Relaxed structures: P-3m1 Ge2As2Te5(0001) on I-42m Zr3GeO8(001)

5 cells of Ge2As2Te5(0001) on 3 of Zr3GeO8(001), with [1-100] along [110]; the film is strained by +3.4% and −0.5% in the plane and −0.8% along its normal. The learned potential PET-MAD placed the film on the substrate, for up to three pairs of terminations. DFT then relaxed up to 6 Å on each side of the interface, with the rest of the substrate held and the rest of the film rigid, and the same atoms of each slab alone.

The interface (20 As, 32 Ge, 96 O, 50 Te and 36 Zr atoms), relaxed in r2SCAN+rVV10:
234
Lattice="5.0088 5.0088 0 -10.0177 5.0088 0 0 0 67.2" pbc="T T F"
O 1.334 1.342 7.011
O -6.355 3.671 7.01
O -1.346 3.671 7.01
O 3.663 3.671 7.01
O -3.675 6.351 7.011
O 1.334 6.351 7.011
Ge -2.51 2.505 7.716
Ge 2.499 2.505 7.716
Ge -2.51 7.514 7.716
Zr -5.015 5.011 7.947
Zr -0.006 5.011 7.947
Zr 5.003 5.011 7.947
O -1.429 1.425 8.678
O -3.591 3.585 8.679
O 1.418 3.585 8.679
O -6.438 6.434 8.678
O -1.429 6.434 8.678
O -3.591 8.594 8.679
O 0.961 0.966 9.613
O -5.98 4.044 9.612
O -0.971 4.044 9.612
O 4.038 4.044 9.612
O -4.048 5.975 9.613
O 0.961 5.975 9.613
Zr -5.01 2.507 10.502
Zr -0.002 2.507 10.502
Zr -7.517 5.012 10.503
Zr -2.508 5.012 10.503
Zr 2.501 5.012 10.503
Zr -5.01 7.516 10.502
O -1.531 1.532 11.433
O -3.479 3.48 11.431
O 1.53 3.48 11.431
O -6.539 6.541 11.433
O -1.531 6.541 11.433
O -3.479 8.489 11.431
O 1.069 1.069 12.195
O -6.078 3.94 12.195
O -1.069 3.94 12.195
O 3.94 3.94 12.195
O -3.94 6.078 12.195
O 1.069 6.078 12.195
Ge 0 0 13.132
Zr -2.504 2.504 13.132
Zr 2.504 2.504 13.132
Ge -5.009 5.009 13.132
Ge 0 5.009 13.132
Zr -2.504 7.513 13.132
O -1.069 1.069 14.069
O -3.94 3.94 14.069
O 1.069 3.94 14.069
O -6.078 6.078 14.069
O -1.069 6.078 14.069
O -3.94 8.949 14.069
O 1.519 1.519 14.794
O -6.528 3.49 14.794
O -1.519 3.49 14.794
O 3.49 3.49 14.794
O -3.49 6.528 14.794
O 1.519 6.528 14.794
Zr -5.009 2.504 15.745
Zr 0 2.504 15.745
Zr -7.513 5.009 15.745
Zr -2.504 5.009 15.745
Zr 2.504 5.009 15.745
Zr -5.009 7.513 15.745
O -0.986 0.986 16.697
O -4.023 4.023 16.697
O 0.985 4.023 16.697
O -5.994 5.994 16.697
O -0.986 5.994 16.697
O -4.023 9.032 16.697
O 1.435 1.435 17.422
O -6.444 3.573 17.422
O -1.435 3.573 17.422
O 3.573 3.573 17.422
O -3.573 6.444 17.422
O 1.435 6.444 17.422
Zr 0 0 18.359
Ge -2.504 2.504 18.359
Ge 2.504 2.504 18.359
Zr -5.009 5.009 18.359
Zr 0 5.009 18.359
Ge -2.504 7.513 18.359
O -1.435 1.435 19.296
O -3.573 3.573 19.296
O 1.435 3.573 19.296
O -6.444 6.444 19.296
O -1.435 6.444 19.296
O -3.573 8.582 19.296
O 0.986 0.985 20.021
O -5.994 4.023 20.021
O -0.986 4.023 20.021
O 4.023 4.023 20.021
O -4.023 5.994 20.021
O 0.985 5.994 20.021
Zr -5.009 2.504 20.973
Zr 0 2.504 20.973
Zr -7.513 5.009 20.973
Zr -2.504 5.009 20.973
Zr 2.504 5.009 20.973
Zr -5.009 7.513 20.973
O -1.522 1.518 21.917
O -3.486 3.491 21.915
O 1.521 3.488 21.919
O -6.53 6.532 21.919
O -1.518 6.531 21.917
O -3.491 8.495 21.919
O -6.1 3.946 22.659
O -1.064 3.916 22.66
O 3.928 3.931 22.68
O -8.938 6.083 22.664
O -3.92 6.081 22.666
O 1.07 6.1 22.664
Ge 0.002 0.001 23.58
Zr -2.506 2.507 23.602
Zr 2.501 2.504 23.608
Ge -5.012 5.013 23.566
Ge 0.004 5.007 23.562
Zr -2.5 7.512 23.603
O -1.076 1.078 24.484
O -3.962 3.911 24.465
O 1.113 3.976 24.478
O -6.046 6.12 24.483
O -1.099 6.05 24.468
O -3.943 8.932 24.49
O 1.477 1.481 25.303
O -6.499 3.518 25.307
O -1.499 3.509 25.318
O -3.462 6.518 25.345
O 1.511 6.548 25.344
O 3.468 3.476 25.374
Zr -0.109 2.362 26.204
Zr -4.851 2.743 26.22
Zr -7.607 4.937 26.199
Zr 2.348 4.921 26.225
Zr -2.261 5.165 26.225
Zr -5.065 7.407 26.215
O 0.992 3.766 27.14
O -6.232 6.059 27.143
O -1.245 1.037 27.16
O -3.704 4.074 27.156
O -0.93 6.324 27.151
O -3.902 8.784 27.152
Te 1.045 1.518 29.786
Te -6.016 3.595 29.806
Te -1.938 4.49 29.797
Te 1.973 5.567 29.828
Te -5.015 7.54 29.849
As -3.799 3.057 31.3
As 0.205 4.063 31.343
As 4.197 5.075 31.315
As -6.794 6.036 31.313
As -2.815 7.096 31.356
Te -1.362 2.139 33.194
Te 2.658 3.143 33.207
Te -4.355 5.149 33.192
Te -0.354 6.148 33.187
Te -3.367 9.146 33.194
Ge 0.802 1.563 34.889
Ge -6.211 3.567 34.889
Ge -2.204 4.569 34.889
Ge 1.803 5.57 34.889
Ge -5.209 7.574 34.889
Te -3.707 2.765 36.647
Te 0.301 3.767 36.647
Te 4.308 4.769 36.647
Te -6.712 5.77 36.647
Te -2.705 6.772 36.647
Ge -1.541 2.228 38.421
Ge 2.466 3.23 38.421
Ge -4.546 5.233 38.421
Ge -0.539 6.235 38.421
Ge -3.544 9.24 38.421
Te 0.928 1.439 40.095
Te -6.085 3.443 40.095
Te -2.077 4.445 40.095
Te 1.93 5.447 40.095
Te -5.083 7.45 40.095
As -3.947 2.893 41.971
As 0.06 3.894 41.971
As 4.067 4.896 41.971
As -6.952 5.898 41.971
As -2.945 6.9 41.971
Te -1.449 2.111 43.482
Te 2.558 3.112 43.482
Te -4.454 5.116 43.482
Te -0.447 6.118 43.482
Te -3.453 9.123 43.482
Te 0.95 1.494 46.572
Te -6.062 3.498 46.572
Te -2.055 4.5 46.572
Te 1.952 5.501 46.572
Te -5.061 7.505 46.572
As -3.867 2.942 48.087
As 0.14 3.943 48.087
As 4.147 4.945 48.087
As -6.872 5.947 48.087
As -2.865 6.949 48.087
Te -1.382 2.129 49.949
Te 2.625 3.131 49.949
Te -4.387 5.134 49.949
Te -0.38 6.136 49.949
Te -3.385 9.141 49.949
Ge 0.802 1.563 51.635
Ge -6.211 3.567 51.635
Ge -2.204 4.569 51.635
Ge 1.803 5.57 51.635
Ge -5.209 7.574 51.635
Te -3.707 2.765 53.393
Te 0.301 3.767 53.393
Te 4.308 4.769 53.393
Te -6.712 5.77 53.393
Te -2.705 6.772 53.393
Ge -1.541 2.228 55.168
Ge 2.466 3.23 55.168
Ge -4.546 5.233 55.168
Ge -0.539 6.235 55.168
Ge -3.544 9.24 55.168
Te 0.903 1.41 56.843
Te -6.109 3.413 56.843
Te -2.102 4.415 56.843
Te 1.905 5.417 56.843
Te -5.107 7.42 56.843
As -3.999 2.852 58.682
As 0.008 3.854 58.682
As 4.015 4.856 58.682
As -7.005 5.858 58.682
As -2.998 6.859 58.682
Te -1.491 2.042 60.222
Te 2.516 3.044 60.222
Te -4.496 5.047 60.222
Te -0.489 6.049 60.222
Te -3.494 9.054 60.222

The strained slab of P-3m1 Ge2As2Te5(0001) alone (20 As, 20 Ge and 50 Te atoms), relaxed in r2SCAN+rVV10:
90
Lattice="5.0088 5.0088 0 -10.0177 5.0088 0 0 0 44.8" pbc="T T F"
Te 1.038 1.55 7.188
Te -5.973 3.554 7.188
Te -1.966 4.555 7.188
Te 2.042 5.556 7.19
Te -4.971 7.56 7.187
As -3.814 3.05 8.706
As 0.193 4.051 8.706
As 4.202 5.052 8.706
As -6.819 6.055 8.706
As -2.811 7.057 8.706
Te -1.329 2.164 10.568
Te 2.678 3.166 10.568
Te -4.334 5.17 10.568
Te -0.327 6.172 10.568
Te -3.332 9.177 10.568
Ge 0.825 1.595 12.259
Ge -6.187 3.598 12.259
Ge -2.18 4.6 12.259
Ge 1.827 5.602 12.259
Ge -5.185 7.605 12.259
Te -3.683 2.796 14.018
Te 0.324 3.798 14.018
Te 4.331 4.8 14.018
Te -6.688 5.802 14.018
Te -2.681 6.803 14.018
Ge -1.517 2.259 15.792
Ge 2.49 3.261 15.792
Ge -4.522 5.265 15.792
Ge -0.515 6.266 15.792
Ge -3.521 9.272 15.792
Te 0.951 1.471 17.465
Te -6.061 3.474 17.465
Te -2.054 4.476 17.465
Te 1.953 5.478 17.465
Te -5.059 7.481 17.465
As -3.923 2.924 19.342
As 0.084 3.926 19.342
As 4.091 4.927 19.342
As -6.929 5.929 19.342
As -2.921 6.931 19.342
Te -1.425 2.142 20.853
Te 2.582 3.144 20.853
Te -4.431 5.147 20.853
Te -0.424 6.149 20.853
Te -3.429 9.154 20.853
Te 0.973 1.526 23.942
Te -6.039 3.529 23.942
Te -2.032 4.531 23.942
Te 1.975 5.533 23.942
Te -5.037 7.536 23.942
As -3.843 2.973 25.458
As 0.164 3.975 25.458
As 4.171 4.976 25.458
As -6.849 5.978 25.458
As -2.842 6.98 25.458
Te -1.358 2.16 27.32
Te 2.649 3.162 27.32
Te -4.364 5.165 27.32
Te -0.357 6.167 27.32
Te -3.362 9.172 27.32
Ge 0.825 1.595 29.006
Ge -6.187 3.598 29.006
Ge -2.18 4.6 29.006
Ge 1.827 5.602 29.006
Ge -5.185 7.605 29.006
Te -3.683 2.796 30.764
Te 0.324 3.798 30.764
Te 4.331 4.8 30.764
Te -6.688 5.802 30.764
Te -2.681 6.803 30.764
Ge -1.517 2.259 32.538
Ge 2.49 3.261 32.538
Ge -4.522 5.265 32.538
Ge -0.515 6.266 32.538
Ge -3.521 9.272 32.538
Te 0.927 1.441 34.214
Te -6.086 3.445 34.214
Te -2.079 4.446 34.214
Te 1.928 5.448 34.214
Te -5.084 7.452 34.214
As -3.976 2.884 36.053
As 0.031 3.885 36.053
As 4.038 4.887 36.053
As -6.981 5.889 36.053
As -2.974 6.891 36.053
Te -1.467 2.073 37.593
Te 2.54 3.075 37.593
Te -4.473 5.079 37.593
Te -0.466 6.08 37.593
Te -3.471 9.086 37.593

The interface (20 As, 32 Ge, 96 O, 50 Te and 36 Zr atoms), relaxed in r2SCAN+rVV10:
234
Lattice="5.0088 5.0088 0 -10.0177 5.0088 0 0 0 67.2" pbc="T T F"
O 1.163 1.177 7.037
O -6.179 3.853 7.038
O -1.17 3.853 7.038
O 3.839 3.853 7.038
O -3.845 6.186 7.037
O 1.163 6.186 7.037
Zr -5.014 2.514 7.995
Zr -0.005 2.514 7.995
Zr -7.52 5.018 7.995
Zr -2.511 5.018 7.995
Zr 2.498 5.018 7.995
Zr -5.014 7.523 7.995
O -1.504 1.508 8.887
O -3.507 3.511 8.885
O 1.502 3.511 8.885
O -6.513 6.516 8.887
O -1.504 6.516 8.887
O -3.507 8.52 8.885
O 1.074 1.077 9.713
O -6.082 3.934 9.712
O -1.073 3.934 9.712
O -3.935 6.085 9.713
O 1.074 6.085 9.713
O -6.082 8.943 9.712
Ge 0 0 10.623
Zr -2.505 2.506 10.599
Zr 2.503 2.506 10.599
Ge -5.009 5.009 10.623
Ge 0 5.009 10.623
Zr -2.505 7.514 10.599
O -1.079 1.078 11.535
O -3.929 3.932 11.536
O 1.079 3.932 11.536
O -6.087 6.087 11.535
O -1.079 6.087 11.535
O -3.929 8.941 11.536
O 1.519 1.519 12.279
O -6.528 3.49 12.279
O -1.519 3.49 12.279
O 3.49 3.49 12.279
O -3.49 6.528 12.279
O 1.519 6.528 12.279
Zr -5.009 2.504 13.23
Zr 0 2.504 13.23
Zr -7.513 5.009 13.23
Zr -2.504 5.009 13.23
Zr 2.504 5.009 13.23
Zr -5.009 7.513 13.23
O -0.986 0.986 14.182
O -4.023 4.023 14.182
O 0.985 4.023 14.182
O -5.994 5.994 14.182
O -0.986 5.994 14.182
O -4.023 9.032 14.182
O 1.435 1.435 14.907
O -6.444 3.573 14.907
O -1.435 3.573 14.907
O 3.573 3.573 14.907
O -3.573 6.444 14.907
O 1.435 6.444 14.907
Zr 0 0 15.844
Ge -2.504 2.504 15.844
Ge 2.504 2.504 15.844
Zr -5.009 5.009 15.844
Zr 0 5.009 15.844
Ge -2.504 7.513 15.844
O -1.435 1.435 16.781
O -3.573 3.573 16.781
O 1.435 3.573 16.781
O -6.444 6.444 16.781
O -1.435 6.444 16.781
O -3.573 8.582 16.781
O 0.986 0.985 17.506
O -5.994 4.023 17.506
O -0.986 4.023 17.506
O 4.023 4.023 17.506
O -4.023 5.994 17.506
O 0.985 5.994 17.506
Zr -5.009 2.504 18.457
Zr 0 2.504 18.457
Zr -7.513 5.009 18.457
Zr -2.504 5.009 18.457
Zr 2.504 5.009 18.457
Zr -5.009 7.513 18.457
O -1.519 1.519 19.409
O -3.49 3.49 19.409
O 1.519 3.49 19.409
O -6.528 6.528 19.409
O -1.519 6.528 19.409
O -3.49 8.499 19.409
O 1.069 1.069 20.134
O -6.078 3.94 20.134
O -1.069 3.94 20.134
O 3.94 3.94 20.134
O -3.94 6.078 20.134
O 1.069 6.078 20.134
Ge 0 0 21.071
Zr -2.504 2.504 21.071
Zr 2.504 2.504 21.071
Ge -5.009 5.009 21.071
Ge 0 5.009 21.071
Zr -2.504 7.513 21.071
O -1.072 1.069 21.991
O -3.935 3.94 21.988
O 1.07 3.934 21.985
O -6.079 6.081 21.988
O -1.073 6.08 21.986
O -3.939 8.946 21.989
O 1.523 1.527 22.761
O -6.534 3.489 22.759
O -1.53 3.485 22.772
O 3.48 3.486 22.775
O -3.484 6.542 22.779
O 1.523 6.537 22.764
Zr -5.003 2.514 23.69
Zr 0.015 2.517 23.691
Zr -7.517 5.003 23.687
Zr -2.513 5.002 23.7
Zr 2.51 5.016 23.698
Zr -5.003 7.526 23.705
O -0.996 1.016 24.594
O -4.094 4.091 24.578
O 0.928 4.095 24.572
O -6.016 6.015 24.587
O -1.002 6.016 24.583
O -4.083 9.104 24.583
O 1.37 1.498 25.489
O -6.492 3.632 25.486
O -1.481 3.652 25.517
O 3.544 3.654 25.517
O -3.644 6.482 25.535
O 1.382 6.492 25.497
Zr -0.021 0.069 26.272
Zr -5.082 5.04 26.268
Zr -0.035 5.065 26.252
Ge -2.553 2.559 26.468
Ge 2.456 2.566 26.452
Ge -2.545 7.563 26.467
O -1.39 1.411 27.182
O -3.734 3.702 27.168
O 1.306 3.729 27.164
O -6.426 6.405 27.162
O -1.37 6.415 27.168
O -3.689 8.733 27.178
Te 0.663 1.668 29.644
Te -6.277 3.936 29.647
Te -2.294 4.775 29.733
Te 1.544 5.889 29.771
Te -5.459 7.863 29.802
As -4.118 3.307 31.125
As -7.198 6.206 31.144
As 3.803 5.281 31.233
As -0.256 4.408 31.395
As -3.362 7.338 31.41
Te -8.775 4.445 33.134
Te -4.728 5.493 33.111
Te -0.748 6.468 33.133
Te -1.739 2.446 33.156
Te 2.27 3.42 33.161
Ge 0.412 1.878 34.835
Ge -6.6 3.881 34.835
Ge -2.593 4.883 34.835
Ge 1.414 5.885 34.835
Ge -5.598 7.888 34.835
Te -4.096 3.079 36.593
Te -0.089 4.081 36.593
Te 3.918 5.083 36.593
Te -7.101 6.085 36.593
Te -3.094 7.087 36.593
Ge -1.93 2.542 38.367
Ge 2.077 3.544 38.367
Ge -8.943 4.546 38.367
Ge -4.936 5.548 38.367
Ge -0.928 6.549 38.367
Te 0.538 1.754 40.041
Te -6.474 3.758 40.041
Te -2.467 4.759 40.041
Te 1.54 5.761 40.041
Te -5.472 7.765 40.041
As -4.336 3.207 41.918
As -0.329 4.209 41.918
As 3.678 5.211 41.918
As -7.342 6.212 41.918
As -3.335 7.214 41.918
Te -1.839 2.425 43.429
Te 2.168 3.427 43.429
Te -8.851 4.428 43.429
Te -4.844 5.43 43.429
Te -0.837 6.432 43.429
Te 0.56 1.809 46.518
Te -6.452 3.812 46.518
Te -2.445 4.814 46.518
Te 1.562 5.816 46.518
Te -5.45 7.819 46.518
As -4.256 3.256 48.034
As -0.249 4.258 48.034
As 3.758 5.259 48.034
As -7.262 6.261 48.034
As -3.255 7.263 48.034
Te -1.771 2.443 49.896
Te 2.236 3.445 49.896
Te -8.784 4.447 49.896
Te -4.777 5.449 49.896
Te -0.769 6.45 49.896
Ge 0.412 1.878 51.582
Ge -6.6 3.881 51.582
Ge -2.593 4.883 51.582
Ge 1.414 5.885 51.582
Ge -5.598 7.888 51.582
Te -4.096 3.079 53.34
Te -0.089 4.081 53.34
Te 3.918 5.083 53.34
Te -7.101 6.085 53.34
Te -3.094 7.087 53.34
Ge -1.93 2.542 55.114
Ge 2.077 3.544 55.114
Ge -8.943 4.546 55.114
Ge -4.936 5.548 55.114
Ge -0.928 6.549 55.114
Te 0.514 1.724 56.789
Te -6.499 3.728 56.789
Te -2.492 4.729 56.789
Te 1.516 5.731 56.789
Te -5.497 7.735 56.789
As -4.389 3.167 58.628
As -0.382 4.169 58.628
As 3.625 5.17 58.628
As -7.394 6.172 58.628
As -3.387 7.174 58.628
Te -1.88 2.356 60.169
Te 2.127 3.358 60.169
Te -4.886 5.362 60.169
Te -0.879 6.363 60.169
Te -3.884 9.369 60.169
